Relaxed structures: F-43m SiGe(110) on Cmc21 Sr2Nb2O7(010)

1 cell of SiGe(110) on 1 of Sr2Nb2O7(010), with [1-10] along [100]; the film is strained by +3.3% and +1.3% in the plane and −1.3% along its normal. The learned potential PET-MAD placed the film on the substrate, for up to three pairs of terminations. DFT then relaxed up to 6 Å on each side of the interface, with the rest of the substrate held and the rest of the film rigid, and the same atoms of each slab alone.

The interface (Ge12H2Nb8O28Si12Sr8), relaxed in r2SCAN+rVV10:
70
Lattice="3.9609 0 0 0 5.7132 0 0 0 64" pbc="T T F"
O 0.002 1.044 7.527
O 0.003 3.892 7.905
Sr 1.982 2.408 8.216
Nb 0.004 5.456 8.799
O 1.982 5.666 9.181
O 0.002 1.749 10.208
O 0.002 4.607 10.752
Nb 0.012 2.877 11.663
Sr 1.985 0.021 11.815
O 1.982 2.993 11.897
O 0 1.424 13.004
O 0 4.28 13.42
O 1.98 0.142 14.515
Sr 1.98 2.875 14.589
Nb 0 0.006 14.766
O 0 1.74 15.684
O 0 4.558 16.187
O 1.98 2.883 17.239
Nb 0 2.689 17.541
O 0 1.18 18.553
Sr 1.98 5.352 18.709
O 0 3.9 18.955
O 1.98 1.043 20.796
Sr 0 2.495 21.041
O 1.98 4.036 21.197
Nb 1.98 5.546 22.209
O 0 0.026 22.511
O 1.98 1.701 23.564
O 1.98 4.597 24.066
Nb 1.98 2.863 24.984
Sr 0 0.018 25.161
O 0 2.998 25.235
O 1.98 1.424 26.33
O 1.98 4.28 26.746
O 0 0.142 27.849
Sr 0 2.91 27.858
Nb 1.981 0.039 28.069
O 1.981 1.849 28.958
O 1.981 4.692 29.601
O 0.001 3.002 30.566
Nb 1.981 2.682 30.757
O 1.981 1.099 31.561
Sr 0.001 5.361 31.696
O 1.981 3.867 32.478
Si 1.981 3.154 34.045
Ge 0.001 1.816 34.085
Ge 1.98 4.73 35.919
Si 0 0.43 35.989
Ge 0 1.857 37.93
Si 1.98 3.267 37.862
Si 0 0.397 39.835
Ge 1.98 4.699 39.835
Ge 3.96 1.843 41.764
Si 1.981 3.254 41.765
Si 0 0.397 43.694
Ge 1.98 4.699 43.694
Ge 3.96 1.843 45.623
Si 1.981 3.254 45.624
Si 0 0.397 47.553
Ge 1.98 4.699 47.553
Ge 3.96 1.843 49.482
Si 1.981 3.254 49.482
Si 0.004 0.4 51.413
Ge 1.985 4.699 51.408
Ge 0.008 1.851 53.336
Si 1.988 3.249 53.337
Si 0.009 0.376 55.22
Ge 1.988 4.738 55.204
H 0.009 1.191 56.472
H 1.989 3.905 56.497

The strained slab of F-43m SiGe(110) alone (Ge12H2Si12), relaxed in r2SCAN+rVV10:
26
Lattice="3.9609 0 0 0 5.7132 0 0 0 35.84" pbc="T T F"
Ge 3.955 1.743 6.614
Si 1.975 2.908 7.337
Si 3.956 0.465 8.695
Ge 1.975 4.802 8.724
Ge 3.956 1.858 10.656
Si 1.975 3.272 10.653
Si 3.955 0.422 12.598
Ge 1.974 4.724 12.598
Ge 3.955 1.867 14.527
Si 1.975 3.279 14.528
Si 3.955 0.422 16.457
Ge 1.974 4.724 16.457
Ge 3.955 1.867 18.386
Si 1.975 3.279 18.387
Si 3.955 0.422 20.316
Ge 1.974 4.724 20.316
Ge 3.955 1.867 22.245
Si 1.975 3.279 22.245
Si 3.959 0.425 24.177
Ge 1.979 4.724 24.171
Ge 0.002 1.875 26.099
Si 1.983 3.273 26.101
Si 0.003 0.4 27.983
Ge 1.983 4.763 27.967
H 0.004 1.216 29.235
H 1.984 3.93 29.26
